Relaxed surfaces of GeNi3Ag (P-3)

Miller indices refer to the conventional cell with roughly a = 4.9 Å, c = 34.1 Å. A slab's termination, or an adsorbate's site, needn't be the most stable one. Unless it was free, the lattice is the bulk crystal's, which may come from another functional.

A (0001) slab (12 Ag, 12 Ge and 36 Ni atoms), relaxed in RPBE:
60
Lattice="5.0962 0 0 -2.5481 4.4134 0 0 0 47.1863" pbc="T T F"
Ag 3.409 0.006 7.24
Ag 0.849 1.458 7.24
Ag 3.386 2.949 7.24
Ag 0 2.942 9.616
Ag 0 0 9.738
Ag 2.548 1.471 9.716
Ni 1.28 0.741 12.09
Ni 3.815 0.738 12.09
Ni 2.549 2.934 12.09
Ge 0 2.942 12.245
Ge 0 0 14.165
Ni 2.547 0.013 14.219
Ni 1.285 2.201 14.219
Ni 3.812 2.2 14.219
Ni 0 1.466 16.287
Ge 2.548 1.471 16.315
Ni -1.279 3.68 16.287
Ni 1.278 3.681 16.287
Ni 1.272 0.734 18.381
Ni 3.824 0.735 18.381
Ge 0 2.942 18.367
Ni 2.548 2.944 18.381
Ge 0 0 20.47
Ni -1.273 2.208 20.463
Ni 1.273 2.207 20.463
Ni 0 4.412 20.463
Ge 2.548 1.471 22.546
Ni 0 1.472 22.551
Ni -1.273 3.678 22.551
Ni 1.274 3.677 22.551
Ni 1.274 0.736 24.635
Ni 3.822 0.736 24.635
Ge 0 2.942 24.64
Ni 2.548 2.942 24.635
Ge 0 0 26.716
Ni 2.548 0.001 26.723
Ni 1.275 2.206 26.723
Ni 3.821 2.206 26.723
Ni 0 1.469 28.805
Ge 2.548 1.471 28.819
Ni -1.276 3.679 28.805
Ni 1.276 3.679 28.805
Ni 1.27 0.733 30.899
Ni 3.827 0.733 30.899
Ge 0 2.942 30.871
Ni 2.548 2.947 30.899
Ge 0 0 33.021
Ni -1.263 2.214 32.967
Ni 1.263 2.212 32.967
Ni 0.001 4.401 32.967
Ge 2.548 1.471 34.941
Ni -0.001 1.479 35.096
Ni -1.266 3.675 35.096
Ni 1.268 3.673 35.096
Ag 0 0 37.448
Ag 0 2.942 37.471
Ag 2.548 1.471 37.57
Ag -0.838 1.464 39.946
Ag 1.699 2.955 39.946
Ag -0.861 4.407 39.946

A (0001) slab with O added as an adsorbate (12 Ag, 12 Ge, 36 Ni and 1 O atoms), relaxed in RPBE with the first 54 atoms held:
61
Lattice="5.0962 0 0 -2.5481 4.4134 0 0 0 47.1863" pbc="T T F"
Ag 3.409 0.006 5.99
Ag 0.849 1.458 5.99
Ag 3.386 2.949 5.99
Ag 0 2.942 8.366
Ag 0 0 8.488
Ag 2.548 1.471 8.466
Ni 1.28 0.741 10.84
Ni 3.815 0.738 10.84
Ni 2.549 2.934 10.84
Ge 0 2.942 10.995
Ge 0 0 12.915
Ni 2.547 0.013 12.969
Ni 1.285 2.201 12.969
Ni 3.812 2.2 12.969
Ni 0 1.466 15.037
Ni -1.279 3.68 15.037
Ni 1.278 3.681 15.037
Ge 2.548 1.471 15.065
Ni 1.272 0.734 17.131
Ni 3.824 0.735 17.131
Ge 0 2.942 17.117
Ni 2.548 2.944 17.131
Ge 0 0 19.22
Ni -1.273 2.208 19.213
Ni 1.273 2.207 19.213
Ni 0 4.412 19.213
Ni 0 1.472 21.301
Ge 2.548 1.471 21.296
Ni -1.273 3.678 21.301
Ni 1.274 3.677 21.301
Ni 1.274 0.736 23.385
Ni 3.822 0.736 23.385
Ge 0 2.942 23.39
Ni 2.548 2.942 23.385
Ge 0 0 25.466
Ni 2.548 0.001 25.473
Ni 1.275 2.206 25.473
Ni 3.821 2.206 25.473
Ni 0 1.469 27.555
Ge 2.548 1.471 27.569
Ni -1.276 3.679 27.555
Ni 1.276 3.679 27.555
Ni 1.27 0.733 29.649
Ni 3.827 0.733 29.649
Ge 0 2.942 29.621
Ni 2.548 2.947 29.649
Ni -1.263 2.214 31.717
Ni 1.263 2.212 31.717
Ni 0.001 4.401 31.717
Ge 0 0 31.771
Ge 2.548 1.471 33.691
Ni -0.001 1.479 33.846
Ni -1.266 3.675 33.846
Ni 1.268 3.673 33.846
Ag -0.057 0.127 36.215
Ag -0.035 3.06 36.237
Ag 2.486 1.589 36.319
Ag 1.652 0.216 38.675
Ag -0.895 1.601 38.689
Ag 1.568 3.12 38.682
O -1.779 3.155 39.943

A (0001) slab with O added as an adsorbate (12 Ag, 12 Ge, 36 Ni and 1 O atoms), relaxed in RPBE with the first 54 atoms held:
61
Lattice="5.0962 0 0 -2.5481 4.4134 0 0 0 47.1863" pbc="T T F"
Ag 3.409 0.006 5.99
Ag 0.849 1.458 5.99
Ag 3.386 2.949 5.99
Ag 0 2.942 8.366
Ag 0 0 8.488
Ag 2.548 1.471 8.466
Ni 1.28 0.741 10.84
Ni 3.815 0.738 10.84
Ni 2.549 2.934 10.84
Ge 0 2.942 10.995
Ge 0 0 12.915
Ni 2.547 0.013 12.969
Ni 1.285 2.201 12.969
Ni 3.812 2.2 12.969
Ni 0 1.466 15.037
Ni -1.279 3.68 15.037
Ni 1.278 3.681 15.037
Ge 2.548 1.471 15.065
Ni 1.272 0.734 17.131
Ni 3.824 0.735 17.131
Ge 0 2.942 17.117
Ni 2.548 2.944 17.131
Ge 0 0 19.22
Ni -1.273 2.208 19.213
Ni 1.273 2.207 19.213
Ni 0 4.412 19.213
Ni 0 1.472 21.301
Ge 2.548 1.471 21.296
Ni -1.273 3.678 21.301
Ni 1.274 3.677 21.301
Ni 1.274 0.736 23.385
Ni 3.822 0.736 23.385
Ge 0 2.942 23.39
Ni 2.548 2.942 23.385
Ge 0 0 25.466
Ni 2.548 0.001 25.473
Ni 1.275 2.206 25.473
Ni 3.821 2.206 25.473
Ni 0 1.469 27.555
Ge 2.548 1.471 27.569
Ni -1.276 3.679 27.555
Ni 1.276 3.679 27.555
Ni 1.27 0.733 29.649
Ni 3.827 0.733 29.649
Ge 0 2.942 29.621
Ni 2.548 2.947 29.649
Ni -1.263 2.214 31.717
Ni 1.263 2.212 31.717
Ni 0.001 4.401 31.717
Ge 0 0 31.771
Ge 2.548 1.471 33.691
Ni -0.001 1.479 33.846
Ni -1.266 3.675 33.846
Ni 1.268 3.673 33.846
Ag 0 0 36.222
Ag 0 2.942 36.227
Ag 2.548 1.471 36.331
Ag 1.692 0.031 38.719
Ag 4.223 1.45 38.719
Ag 1.729 2.933 38.719
O 0 2.942 40.02

A (0001) slab with O2H added as an adsorbate (12 Ag, 12 Ge, 1 H, 36 Ni and 2 O atoms), relaxed in RPBE with the first 54 atoms held:
63
Lattice="5.0962 0 0 -2.5481 4.4134 0 0 0 47.1863" pbc="T T F"
Ag 3.409 0.006 5.99
Ag 0.849 1.458 5.99
Ag 3.386 2.949 5.99
Ag 0 2.942 8.366
Ag 0 0 8.488
Ag 2.548 1.471 8.466
Ni 1.28 0.741 10.84
Ni 3.815 0.738 10.84
Ni 2.549 2.934 10.84
Ge 0 2.942 10.995
Ge 0 0 12.915
Ni 2.547 0.013 12.969
Ni 1.285 2.201 12.969
Ni 3.812 2.2 12.969
Ni 0 1.466 15.037
Ni -1.279 3.68 15.037
Ni 1.278 3.681 15.037
Ge 2.548 1.471 15.065
Ni 1.272 0.734 17.131
Ni 3.824 0.735 17.131
Ge 0 2.942 17.117
Ni 2.548 2.944 17.131
Ge 0 0 19.22
Ni -1.273 2.208 19.213
Ni 1.273 2.207 19.213
Ni 0 4.412 19.213
Ni 0 1.472 21.301
Ge 2.548 1.471 21.296
Ni -1.273 3.678 21.301
Ni 1.274 3.677 21.301
Ni 1.274 0.736 23.385
Ni 3.822 0.736 23.385
Ge 0 2.942 23.39
Ni 2.548 2.942 23.385
Ge 0 0 25.466
Ni 2.548 0.001 25.473
Ni 1.275 2.206 25.473
Ni 3.821 2.206 25.473
Ni 0 1.469 27.555
Ge 2.548 1.471 27.569
Ni -1.276 3.679 27.555
Ni 1.276 3.679 27.555
Ni 1.27 0.733 29.649
Ni 3.827 0.733 29.649
Ge 0 2.942 29.621
Ni 2.548 2.947 29.649
Ni -1.263 2.214 31.717
Ni 1.263 2.212 31.717
Ni 0.001 4.401 31.717
Ge 0 0 31.771
Ge 2.548 1.471 33.691
Ni -0.001 1.479 33.846
Ni -1.266 3.675 33.846
Ni 1.268 3.673 33.846
Ag -0.17 2.91 36.229
Ag 2.397 4.376 36.221
Ag 2.33 1.443 36.321
Ag 4.075 1.42 38.601
Ag 1.511 2.863 38.68
Ag -1.086 4.333 38.686
O 0.335 3.764 40.495
O 3.638 0.56 40.948
H 2.951 1.024 41.467
